Relaxed surfaces of Al5Fe2Co2Ni (R3m)

Miller indices refer to the conventional cell with roughly a = 4.0 Å, c = 27.1 Å. A slab's termination, or an adsorbate's site, needn't be the most stable one. Unless it was free, the lattice is the bulk crystal's, which may come from another functional.

A (0001) slab (10 Al, 4 Co, 4 Fe and 2 Ni atoms, net moment 0.2 μB), relaxed in RPBE with the first 10 atoms held:
20
Lattice="4.076 0 0 -2.038 3.5299 0 0 0 31.0749" pbc="T T F"
Al 0 2.353 5.852
Co 0 0 6.789
Al 2.038 1.177 7.347
Fe 0 2.353 8.497
Fe 0 0 9.198
Al 2.038 1.177 10.11
Co 0 2.353 11.002
Al 0 0 11.842
Ni 2.038 1.177 12.553
Al 0 2.353 13.545
Al 2.038 1.177 15.03
Co 0 2.353 16.008
Al 0 0 16.607
Fe 2.038 1.177 17.659
Fe 0 2.353 18.417
Al 0 0 19.356
Co 2.038 1.177 20.159
Al 0 2.353 21.085
Ni 0 0 21.825
Al 2.038 1.177 22.658

A (0001) slab with H added as an adsorbate (30 Al, 12 Co, 12 Fe, 1 H and 6 Ni atoms, net moment 0.1 μB), relaxed in RPBE with the first 30 atoms held:
61
Lattice="0 7.0598 0 -6.114 3.5299 0 0 0 31.0749" pbc="T T F"
Al -2.038 1.177 5.911
Al -4.076 4.707 5.911
Al 0 4.707 5.911
Ni 0 0 6.747
Ni -2.038 3.53 6.747
Ni -4.076 7.06 6.747
Al -4.076 2.353 7.486
Al 0 2.353 7.486
Al -2.038 5.883 7.486
Co -2.038 1.177 8.407
Co -4.076 4.707 8.407
Co 0 4.707 8.407
Al 0 0 9.22
Al -2.038 3.53 9.22
Al -4.076 7.06 9.22
Fe -4.076 2.353 10.159
Fe 0 2.353 10.159
Fe -2.038 5.883 10.159
Fe -2.038 1.177 10.899
Fe -4.076 4.707 10.899
Fe 0 4.707 10.899
Al 0 0 11.985
Al -2.038 3.53 11.985
Al -4.076 7.06 11.985
Co -4.076 2.353 12.566
Co 0 2.353 12.566
Co -2.038 5.883 12.566
Al -2.038 1.177 13.545
Al -4.076 4.707 13.545
Al 0 4.707 13.545
Al -4.077 2.354 15.031
Al 0 2.356 15.032
Al -2.037 5.884 15.031
Ni -2.037 1.177 16.02
Ni -4.077 4.707 16.02
Ni 0 4.709 16.027
Al 0 0.002 16.745
Al -2.038 3.531 16.736
Al -4.076 7.061 16.736
Co -4.077 2.354 17.571
Co 0 2.356 17.574
Co -2.037 5.884 17.571
Al -2.035 1.176 18.465
Al -4.079 4.706 18.465
Al 0 4.71 18.484
Fe 0 0.007 19.403
Fe -2.042 3.528 19.377
Fe -4.072 7.058 19.377
Fe 0 2.364 20.092
Fe -2.03 5.879 20.085
Fe -4.084 9.409 20.085
Al -4.082 4.693 21.194
Al 0 4.725 21.245
Al -2.032 8.223 21.194
Co -2.036 3.518 21.794
Co -4.078 7.048 21.794
Co 0 0.012 21.894
Al -4.017 2.319 22.711
Al 0 2.385 22.716
Al -2.097 5.849 22.711
H 0 0.51 23.385

A (0001) slab with N added as an adsorbate (30 Al, 12 Co, 12 Fe, 1 N and 6 Ni atoms, net moment 1.2 μB), relaxed in RPBE with the first 30 atoms held:
61
Lattice="0 7.0598 0 -6.114 3.5299 0 0 0 31.0749" pbc="T T F"
Al -2.038 1.177 5.911
Al -4.076 4.707 5.911
Al 0 4.707 5.911
Ni 0 0 6.747
Ni -2.038 3.53 6.747
Ni -4.076 7.06 6.747
Al -4.076 2.353 7.486
Al 0 2.353 7.486
Al -2.038 5.883 7.486
Co -2.038 1.177 8.407
Co -4.076 4.707 8.407
Co 0 4.707 8.407
Al 0 0 9.22
Al -2.038 3.53 9.22
Al -4.076 7.06 9.22
Fe -4.076 2.353 10.159
Fe 0 2.353 10.159
Fe -2.038 5.883 10.159
Fe -2.038 1.177 10.899
Fe -4.076 4.707 10.899
Fe 0 4.707 10.899
Al 0 0 11.985
Al -2.038 3.53 11.985
Al -4.076 7.06 11.985
Co -4.076 2.353 12.566
Co 0 2.353 12.566
Co -2.038 5.883 12.566
Al -2.038 1.177 13.545
Al -4.076 4.707 13.545
Al 0 4.707 13.545
Al -4.076 2.36 15.029
Al -6.113 5.883 15.034
Al -2.039 5.883 15.034
Ni -2.034 1.181 16.017
Ni -4.076 4.706 16.034
Ni -0.004 4.711 16.017
Al -4.076 7.061 16.718
Al -0.002 0.004 16.75
Al -2.036 3.534 16.75
Co -4.076 2.356 17.555
Co -6.106 5.888 17.581
Co -2.046 5.888 17.581
Al -2.034 1.189 18.451
Al -4.076 4.69 18.5
Al -0.004 4.719 18.451
Fe -4.076 7.075 19.334
Fe -2.014 3.523 19.425
Fe -0.024 7.053 19.425
Fe -6.083 5.875 20.111
Fe -2.069 5.875 20.111
Fe -4.076 9.407 20.075
Al -2.006 1.181 21.176
Al -0.032 4.711 21.176
Al -4.076 4.662 21.275
Co -4.076 7.185 21.734
Co -1.967 3.473 21.86
Co -0.071 7.003 21.86
Al -4.076 2.407 22.687
Al -6.022 5.767 22.834
Al -2.13 5.767 22.834
N -4.076 5.887 23.021

A (0001) slab with N added as an adsorbate (30 Al, 12 Co, 12 Fe, 1 N and 6 Ni atoms, net moment 0.4 μB), relaxed in RPBE with the first 30 atoms held:
61
Lattice="0 7.0598 0 -6.114 3.5299 0 0 0 31.0749" pbc="T T F"
Al -4.076 2.353 5.852
Al 0 2.353 5.852
Al -2.038 5.883 5.852
Co 0 0 6.789
Co -2.038 3.53 6.789
Co -4.076 7.06 6.789
Al -2.038 1.177 7.347
Al -4.076 4.707 7.347
Al 0 4.707 7.347
Fe -4.076 2.353 8.497
Fe 0 2.353 8.497
Fe -2.038 5.883 8.497
Fe 0 0 9.198
Fe -2.038 3.53 9.198
Fe -4.076 7.06 9.198
Al -2.038 1.177 10.11
Al -4.076 4.707 10.11
Al 0 4.707 10.11
Co -4.076 2.353 11.002
Co 0 2.353 11.002
Co -2.038 5.883 11.002
Al 0 0 11.842
Al -2.038 3.53 11.842
Al -4.076 7.06 11.842
Ni -2.038 1.177 12.553
Ni -4.076 4.707 12.553
Ni 0 4.707 12.553
Al -4.076 2.353 13.545
Al 0 2.353 13.545
Al -2.038 5.883 13.545
Al -4.079 4.704 15.03
Al -6.106 8.241 15.029
Al -2.042 8.235 15.03
Co -4.076 2.353 16.031
Co -6.111 5.882 16.005
Co -2.037 5.886 16.005
Al -0.001 0.002 16.615
Al -2.034 3.532 16.575
Al -4.075 7.058 16.615
Fe -2.043 1.191 17.662
Fe -4.066 4.695 17.662
Fe -6.111 8.238 17.657
Fe -6.106 5.874 18.403
Fe -2.042 5.894 18.403
Fe -4.079 9.411 18.466
Al -2.028 3.536 19.304
Al -4.082 7.063 19.365
Al -0.001 7.053 19.365
Co -4.081 4.705 20.17
Co -6.112 8.237 20.18
Co -2.042 8.233 20.17
Al -6.103 5.849 21.035
Al -2.063 5.91 21.035
Al -4.067 2.359 21.117
Ni -1.848 3.64 21.733
Ni -4.107 6.935 21.847
Ni -0.124 7.095 21.847
Al -4.123 4.514 22.729
Al -6.005 8.299 22.655
Al -2.228 8.292 22.729
N -3.127 2.901 22.945
